Relaxed crystal structures

CoPd (P4/mmm), relaxed in r2SCAN:
{"group": "P4/mmm", "cell": {"a": 2.64, "c": 3.765}, "sites": [["Co", "1a", 0, 0, 0], ["Pd", "1d", 0.5, 0.5, 0.5]]}

Co2Pd3 (I4/mmm), relaxed in r2SCAN:
{"group": "I4/mmm", "cell": {"a": 2.679, "c": 18.832}, "sites": [["Co", "4e", 0, 0, 0.4012], ["Pd", "2a", 0, 0, 0], ["Pd", "4e", 0, 0, 0.1941]]}

Co3Pd5 (Cmmm), relaxed in r2SCAN:
{"group": "Cmmm", "cell": {"a": 7.686, "b": 7.648, "c": 3.737}, "sites": [["Co", "2a", 0, 0, 0], ["Co", "4h", 0.2447, 0, 0.5], ["Pd", "2b", 0.5, 0, 0], ["Pd", "4e", 0.25, 0.25, 0], ["Pd", "4j", 0, 0.2387, 0.5]]}

CoTe (P63/mmc), relaxed in r2SCAN:
{"group": "P6_3/mmc", "cell": {"a": 4.019, "c": 5.337}, "sites": [["Co", "2a", 0, 0, 0], ["Te", "2c", "1/3", "2/3", 0.25]]}

Co2RhPd2 (I4/mmm), relaxed in r2SCAN:
{"group": "I4/mmm", "cell": {"a": 2.705, "c": 18.276}, "sites": [["Co", "4e", 0, 0, 0.4044], ["Rh", "2a", 0, 0, 0], ["Pd", "4e", 0, 0, 0.1929]]}

Co3Pd5 (P4/nmm), relaxed in r2SCAN:
{"group": "P4/nmm", "origin": 2, "cell": {"a": 2.701, "c": 29.767}, "sites": [["Co", "2c", 0.25, 0.25, 0.0238], ["Pd", "2c", 0.25, 0.25, 0.9156], ["Pd", "2c", 0.25, 0.25, 0.1543], ["Co", "2c", 0.25, 0.25, 0.7856], ["Pd", "2c", 0.25, 0.25, 0.2745], ["Pd", "2c", 0.25, 0.25, 0.6555], ["Co", "2c", 0.25, 0.25, 0.4047], ["Pd", "2c", 0.25, 0.25, 0.535]]}

Co3Pd5 (P4/mmm), relaxed in r2SCAN:
{"group": "P4/mmm", "cell": {"a": 5.451, "c": 7.3}, "sites": [["Co", "2g", 0, 0, 0.2416], ["Co", "4j", 0.2191, 0.2191, 0], ["Pd", "2h", 0.5, 0.5, 0.2089], ["Pd", "4i", 0, 0.5, 0.2315], ["Pd", "4k", 0.2495, 0.2495, 0.5]]}
